Relaxed structures: Ibam V6Si5(110) on Pnma Ca2Ge(100)

2 cells of V6Si5(110) on 2 of Ca2Ge(100), with [001] along [010]; the film is strained by +3.0% and +0.6% in the plane and −1.1% along its normal. The learned potential PET-MAD placed the film on the substrate, for up to three pairs of terminations. DFT then relaxed up to 6 Å on each side of the interface, with the rest of the substrate held and the rest of the film rigid, and the same atoms of each slab alone.

The interface (48 Ca, 24 Ge, 40 Si and 48 V atoms), relaxed in r2SCAN+rVV10:
160
Lattice="4.8228 0 0 0 17.9972 0 0 0 50.4" pbc="T T F"
Ca 1.204 7.314 7.397
Ca 1.204 16.313 7.397
Ca 1.201 3.648 7.87
Ca 1.201 12.647 7.87
Ge 3.615 5.561 8.492
Ge 3.615 14.56 8.492
Ge 1.206 0.964 8.964
Ge 1.206 9.963 8.964
Ca 3.618 8.479 9.59
Ca 3.618 17.478 9.59
Ca 3.62 2.901 10.477
Ca 3.62 11.899 10.477
Ca 1.208 6.122 10.843
Ca 1.208 15.121 10.843
Ca 1.205 0.69 11.931
Ca 1.205 9.688 11.931
Ge 1.206 3.572 12.637
Ge 3.617 8.071 12.584
Ge 1.206 12.57 12.637
Ge 3.617 17.07 12.584
Ca 3.617 5.186 13.339
Ca 3.617 14.184 13.339
Ca 3.617 1.605 14.374
Ca 3.617 10.603 14.374
Ca 1.206 7.394 14.655
Ca 1.206 16.393 14.655
Ca 1.206 3.813 15.689
Ca 1.206 12.811 15.689
Ge 1.206 0.927 16.445
Ge 3.617 5.427 16.392
Ge 1.206 9.926 16.445
Ge 3.617 14.425 16.392
Ca 3.617 8.312 17.147
Ca 3.617 17.311 17.147
Ca 3.617 2.895 18.182
Ca 3.617 11.893 18.182
Ca 1.206 6.104 18.463
Ca 1.206 15.103 18.463
Ca 1.206 0.687 19.497
Ca 1.206 9.685 19.497
Ge 3.617 8.071 20.199
Ge 3.617 17.07 20.199
Ge 1.206 3.572 20.253
Ge 1.206 12.57 20.253
Ca 3.617 5.186 20.955
Ca 3.617 14.184 20.955
Ca 3.617 1.605 21.989
Ca 3.617 10.603 21.989
Ca 1.206 7.394 22.27
Ca 1.206 16.393 22.27
Ca 1.206 3.813 23.305
Ca 1.206 12.811 23.305
Ge 3.617 5.427 24.007
Ge 3.617 14.425 24.007
Ge 1.327 0.918 24.144
Ge 1.084 9.917 24.145
Ca 3.498 8.316 24.869
Ca 3.735 17.314 24.869
Ca 3.857 2.843 25.751
Ca 3.375 11.841 25.751
Ca 1.377 6.013 26.02
Ca 1.033 15.011 26.021
Ca 1.72 0.451 27.416
Ca 0.687 9.448 27.42
Ge 1.507 3.441 27.497
Ge 0.901 12.44 27.497
Ge 3.024 7.933 27.907
Ge 4.207 16.932 27.907
Ca 4.411 5.525 28.983
Ca 2.821 14.524 28.982
Ca 4.461 1.904 29.391
Ca 2.768 10.903 29.391
Si 2.114 3.708 29.756
Si 0.293 12.706 29.756
Si 2.502 8.077 30.389
Si 4.725 17.075 30.389
Si 2.2 1.727 31.242
Si 0.205 10.726 31.242
V 0.033 8.377 31.615
V 2.373 17.376 31.616
Si 4.772 5.982 31.701
Si 2.456 14.981 31.7
V 3.494 3.871 31.776
V 3.735 12.87 31.775
V 1.111 3.879 31.89
V 1.294 12.877 31.89
V 4.699 0.914 32.316
V 2.373 6.493 32.312
V 2.528 9.913 32.316
V 0.033 15.492 32.312
V 2.325 1.91 33.705
V 0.08 10.908 33.705
Si 4.717 3.067 33.783
Si 3.638 8.148 33.771
Si 1.213 8.176 33.766
Si 2.511 12.066 33.783
Si 3.59 17.146 33.772
Si 1.192 17.175 33.766
Si 2.386 4.547 33.932
Si 0.02 13.546 33.932
V 4.789 5.695 34.107
V 2.439 14.694 34.106
V 4.795 0.984 35.024
V 2.433 9.982 35.024
V 2.396 6.556 35.502
V 0.009 15.555 35.502
V 1.204 3.627 35.915
V 3.615 3.628 35.916
V 1.203 12.626 35.916
V 3.615 12.626 35.915
V 4.819 8.089 35.968
V 2.408 17.088 35.968
Si 2.409 1.484 36.123
Si 4.821 10.482 36.123
Si 4.819 5.727 36.595
Si 2.408 14.726 36.595
Si 2.408 8.646 36.966
Si 4.819 17.645 36.966
Si 4.82 2.077 37.343
Si 2.409 11.075 37.343
Si 2.409 4.995 37.717
Si 4.821 13.993 37.717
Si 2.408 0.235 38.167
Si 4.819 9.233 38.167
V 2.408 2.641 38.348
V 4.819 11.639 38.348
V 1.197 7.074 38.376
V 3.621 7.074 38.376
V 1.21 16.072 38.376
V 3.609 16.073 38.376
V 4.819 4.209 38.759
V 2.408 13.208 38.759
V 4.82 0.725 39.27
V 2.409 9.723 39.27
V 2.409 4.975 40.324
V 4.82 13.974 40.324
Si 4.819 6.191 40.362
Si 2.408 15.19 40.362
Si 1.193 2.577 40.487
Si 3.625 2.578 40.489
Si 2.409 7.636 40.495
Si 1.214 11.576 40.489
Si 3.604 11.576 40.487
Si 4.821 16.634 40.495
V 4.814 8.863 40.576
V 2.403 17.862 40.576
V 0.002 0.779 41.928
V 4.819 4.295 41.93
V 2.413 9.778 41.928
V 2.408 13.293 41.93
V 1.134 6.95 42.444
V 3.683 6.95 42.447
V 1.271 15.948 42.447
V 3.545 15.948 42.444
V 2.406 2.468 42.538
V 4.817 11.467 42.538
Si 2.407 4.851 42.898
Si 4.818 13.849 42.898
Si 2.412 0.117 43.049
Si 0 9.115 43.049

The strained slab of Ibam V6Si5(110) alone (40 Si and 48 V atoms), relaxed in r2SCAN+rVV10:
88
Lattice="4.8228 0 0 0 17.9972 0 0 0 25.92" pbc="T T F"
Si 2.407 5.478 6.567
Si 4.818 14.477 6.567
Si 2.409 7.818 6.893
Si 4.821 16.817 6.893
Si 2.407 1.683 7.569
Si 4.818 5.936 7.594
Si 4.818 10.682 7.569
Si 2.407 14.935 7.594
V 4.819 8.293 7.985
V 2.408 17.291 7.985
V 1.245 3.842 8.079
V 3.57 3.842 8.08
V 1.158 12.84 8.08
V 3.656 12.84 8.079
V 4.818 0.829 8.538
V 2.407 9.828 8.538
V 2.407 6.404 8.892
V 4.818 15.403 8.892
V 2.407 1.738 10.024
Si 4.819 3.046 10.038
V 4.819 10.736 10.024
Si 2.407 12.044 10.038
Si 1.191 8.17 10.13
Si 3.624 8.17 10.13
Si 1.212 17.169 10.13
Si 3.602 17.168 10.13
Si 2.408 4.418 10.236
V 4.819 5.736 10.226
Si 4.819 13.417 10.236
V 2.407 14.735 10.226
V 4.819 1.009 11.337
V 2.408 10.007 11.337
V 2.407 6.478 11.862
V 4.819 15.476 11.862
V 1.202 3.615 12.223
V 3.614 3.615 12.224
V 1.202 12.614 12.224
V 3.614 12.613 12.223
V 4.818 8.077 12.276
V 2.406 17.075 12.276
Si 2.408 1.471 12.43
Si 4.819 10.47 12.43
Si 4.818 5.715 12.902
Si 2.406 14.713 12.902
Si 2.407 8.634 13.274
Si 4.818 17.633 13.274
Si 4.819 2.064 13.651
Si 2.408 11.063 13.651
Si 2.408 4.982 14.025
Si 4.82 13.981 14.025
Si 2.407 0.222 14.474
Si 4.818 9.221 14.474
V 2.407 2.628 14.656
V 1.196 7.061 14.684
V 3.62 7.061 14.683
V 4.818 11.627 14.656
V 1.208 16.06 14.683
V 3.607 16.06 14.684
V 4.818 4.196 15.067
V 2.407 13.195 15.067
V 4.819 0.712 15.578
V 2.408 9.711 15.578
V 2.408 4.962 16.631
V 4.819 13.961 16.631
Si 4.818 6.178 16.669
Si 2.406 15.177 16.669
Si 1.191 2.564 16.795
Si 3.624 2.565 16.797
Si 2.408 7.623 16.803
Si 1.213 11.564 16.797
Si 3.603 11.563 16.795
Si 4.819 16.622 16.803
V 4.813 8.85 16.884
V 2.402 17.849 16.884
V 0 0.766 18.236
V 4.818 4.282 18.238
V 2.412 9.765 18.236
V 2.407 13.281 18.238
V 2.404 2.455 18.845
V 1.133 6.937 18.752
V 3.681 6.937 18.754
V 4.816 11.454 18.845
V 1.27 15.936 18.754
V 3.544 15.936 18.752
Si 2.406 4.838 19.206
Si 4.817 13.837 19.206
Si 2.41 0.104 19.357
Si 4.822 9.103 19.357

The interface (48 Ca, 24 Ge, 40 Si and 48 V atoms), relaxed in r2SCAN+rVV10:
160
Lattice="4.8228 0 0 0 17.9972 0 0 0 50.4" pbc="T T F"
Ca 1.204 7.314 7.249
Ca 1.204 16.313 7.249
Ca 1.201 3.648 7.722
Ca 1.201 12.647 7.722
Ge 3.615 5.561 8.344
Ge 3.615 14.56 8.344
Ge 1.206 0.964 8.816
Ge 1.206 9.963 8.816
Ca 3.618 8.479 9.442
Ca 3.618 17.478 9.442
Ca 3.62 2.901 10.329
Ca 3.62 11.899 10.329
Ca 1.208 6.122 10.695
Ca 1.208 15.121 10.695
Ca 1.205 0.69 11.783
Ca 1.205 9.688 11.783
Ge 3.617 8.071 12.436
Ge 3.617 17.07 12.436
Ge 1.206 3.572 12.489
Ge 1.206 12.57 12.489
Ca 3.617 5.186 13.191
Ca 3.617 14.184 13.191
Ca 3.617 1.605 14.226
Ca 3.617 10.603 14.226
Ca 1.206 7.394 14.507
Ca 1.206 16.393 14.507
Ca 1.206 3.813 15.541
Ca 1.206 12.811 15.541
Ge 3.617 5.427 16.244
Ge 3.617 14.425 16.244
Ge 1.206 0.927 16.297
Ge 1.206 9.926 16.297
Ca 3.617 8.312 16.999
Ca 3.617 17.311 16.999
Ca 3.617 2.895 18.034
Ca 3.617 11.893 18.034
Ca 1.206 6.104 18.315
Ca 1.206 15.103 18.315
Ca 1.206 0.687 19.349
Ca 1.206 9.685 19.349
Ge 1.206 3.572 20.105
Ge 3.617 8.071 20.051
Ge 1.206 12.57 20.105
Ge 3.617 17.07 20.051
Ca 3.617 5.186 20.807
Ca 3.617 14.184 20.807
Ca 3.617 1.605 21.841
Ca 3.617 10.603 21.841
Ca 1.206 7.394 22.122
Ca 1.206 16.393 22.122
Ca 1.206 3.813 23.157
Ca 1.206 12.811 23.157
Ge 3.617 5.427 23.859
Ge 3.617 14.425 23.859
Ge 1.14 0.946 23.996
Ge 1.28 9.945 24
Ca 3.578 17.31 24.63
Ca 3.67 8.322 24.668
Ca 3.446 2.785 25.559
Ca 3.799 11.795 25.568
Ca 1.705 14.876 26.049
Ca 0.69 5.86 26.054
Ca 0.192 0.241 27.722
Ca 2.158 9.25 27.697
Ge 0.091 3.564 27.987
Ge 2.256 12.554 27.966
Ge 4.663 7.779 28.467
Ge 2.514 16.771 28.481
Ca 2.53 5.588 28.681
Ca 4.653 14.58 28.672
Ca 2.494 2.171 28.936
Ca 4.678 11.157 28.93
Si 0.032 6.136 30.466
Si 2.327 15.133 30.465
Si 0.025 1.431 30.67
Si 2.33 10.429 30.666
V 0.027 3.808 30.825
V 2.327 12.805 30.825
V 1.143 8.316 30.885
V 3.601 8.312 30.869
V 1.214 17.315 30.887
V 3.579 17.312 30.874
V 2.415 5.402 31.57
V 4.767 14.399 31.569
V 2.429 1.916 31.713
V 4.75 10.915 31.71
V 4.79 6.263 32.927
Si 2.38 7.592 32.914
V 2.391 15.263 32.925
Si 4.801 16.589 32.916
Si 1.202 3.655 32.985
Si 3.62 3.665 32.981
Si 1.154 12.653 32.986
Si 3.559 12.663 32.98
Si 4.786 8.907 33.058
Si 2.393 17.905 33.059
V 4.801 1.198 33.2
V 2.378 10.197 33.198
V 2.392 5.523 34.209
V 4.788 14.52 34.209
V 2.393 2.005 34.678
V 4.786 11.004 34.677
V 4.805 3.582 35.13
V 1.173 8.138 35.09
V 3.59 8.137 35.087
V 2.376 12.58 35.129
V 1.184 17.137 35.09
V 3.59 17.135 35.088
Si 4.798 5.991 35.328
Si 2.382 14.989 35.328
Si 4.795 1.217 35.77
Si 2.383 10.216 35.77
Si 2.384 4.137 36.141
Si 4.795 13.135 36.141
Si 2.385 6.565 36.519
Si 4.796 15.564 36.519
Si 2.385 0.485 36.892
Si 4.796 9.483 36.892
Si 4.797 4.728 37.366
Si 2.385 13.727 37.366
V 4.796 7.125 37.519
V 2.385 16.123 37.519
V 1.18 2.583 37.568
V 3.591 2.584 37.566
V 1.179 11.582 37.566
V 3.592 11.582 37.568
V 2.385 8.715 37.937
V 4.797 17.714 37.937
V 2.385 5.184 38.44
V 4.796 14.183 38.44
V 2.386 0.451 39.533
V 4.798 9.45 39.533
Si 4.795 1.769 39.55
Si 2.384 10.768 39.55
Si 2.385 3.146 39.736
V 4.792 4.466 39.748
Si 1.174 7.007 39.658
Si 3.596 7.005 39.659
Si 4.796 12.144 39.736
V 2.381 13.465 39.748
Si 1.185 16.004 39.659
Si 3.586 16.006 39.658
V 2.386 8.783 40.909
V 4.797 17.782 40.909
V 2.381 5.312 41.266
V 4.792 14.311 41.266
V 1.127 2.342 41.702
V 3.643 2.341 41.705
V 1.231 11.34 41.705
V 3.539 11.341 41.702
V 4.798 6.89 41.804
V 2.387 15.889 41.804
Si 2.382 0.258 42.137
Si 4.793 9.257 42.137
Si 4.794 4.5 42.19
Si 2.382 13.498 42.19
Si 2.388 7.352 42.848
Si 4.799 16.351 42.848
Si 4.79 0.715 43.229
Si 2.379 9.714 43.229

The strained slab of Ibam V6Si5(110) alone (40 Si and 48 V atoms), relaxed in r2SCAN+rVV10:
88
Lattice="4.8228 0 0 0 17.9972 0 0 0 25.92" pbc="T T F"
Si 4.798 6.182 6.495
Si 2.386 15.18 6.495
Si 4.797 1.414 6.675
Si 2.386 10.413 6.675
V 4.797 3.816 7.027
V 2.386 12.815 7.027
V 1.145 8.302 7.15
V 3.627 8.302 7.15
V 1.215 17.301 7.15
V 3.556 17.301 7.15
V 2.387 5.472 7.637
V 4.797 14.47 7.637
V 2.386 1.948 7.671
V 4.797 10.947 7.671
V 4.798 6.342 9.027
V 2.386 15.342 9.027
Si 1.182 3.668 9.08
Si 3.59 3.668 9.08
Si 2.386 7.586 9.094
Si 1.179 12.667 9.08
Si 3.593 12.666 9.08
Si 4.797 16.584 9.094
Si 2.386 0.04 9.223
Si 4.797 9.039 9.223
V 4.797 1.224 9.304
V 2.386 10.222 9.304
V 2.386 5.504 10.33
V 4.797 14.503 10.33
V 2.386 2.056 10.813
V 4.797 11.054 10.813
V 4.797 3.609 11.246
V 1.174 8.163 11.219
V 3.598 8.163 11.219
V 2.386 12.607 11.246
V 1.186 17.162 11.219
V 3.586 17.162 11.219
Si 4.797 6.011 11.447
Si 2.386 15.01 11.447
Si 4.796 1.243 11.896
Si 2.385 10.242 11.896
Si 2.385 4.162 12.267
Si 4.797 13.161 12.267
Si 2.386 6.591 12.645
Si 4.798 15.59 12.645
Si 2.387 0.51 13.018
Si 4.798 9.509 13.018
Si 4.798 4.754 13.492
Si 2.387 13.753 13.492
V 4.798 7.151 13.646
V 2.386 16.149 13.646
V 1.182 2.609 13.694
V 3.592 2.61 13.692
V 1.181 11.608 13.692
V 3.593 11.608 13.694
V 2.387 8.741 14.063
V 4.798 17.739 14.063
V 2.386 5.21 14.566
V 4.798 14.208 14.566
V 2.388 0.476 15.659
Si 4.797 1.795 15.677
V 4.799 9.475 15.659
Si 2.385 10.793 15.677
Si 1.176 7.033 15.784
Si 3.598 7.031 15.785
Si 1.187 16.029 15.785
Si 3.587 16.032 15.784
Si 2.387 3.171 15.862
V 4.794 4.492 15.874
Si 4.798 12.17 15.862
V 2.383 13.49 15.874
V 2.388 8.809 17.035
V 4.799 17.808 17.035
V 2.382 5.337 17.392
V 4.794 14.336 17.392
V 1.129 2.368 17.828
V 3.644 2.367 17.831
V 1.233 11.365 17.831
V 3.54 11.366 17.828
V 4.8 6.916 17.93
V 2.389 15.914 17.93
Si 2.383 0.284 18.263
Si 4.795 4.525 18.316
Si 4.795 9.282 18.263
Si 2.384 13.524 18.316
Si 2.389 7.378 18.974
Si 4.801 16.377 18.974
Si 4.792 0.741 19.355
Si 2.381 9.74 19.355
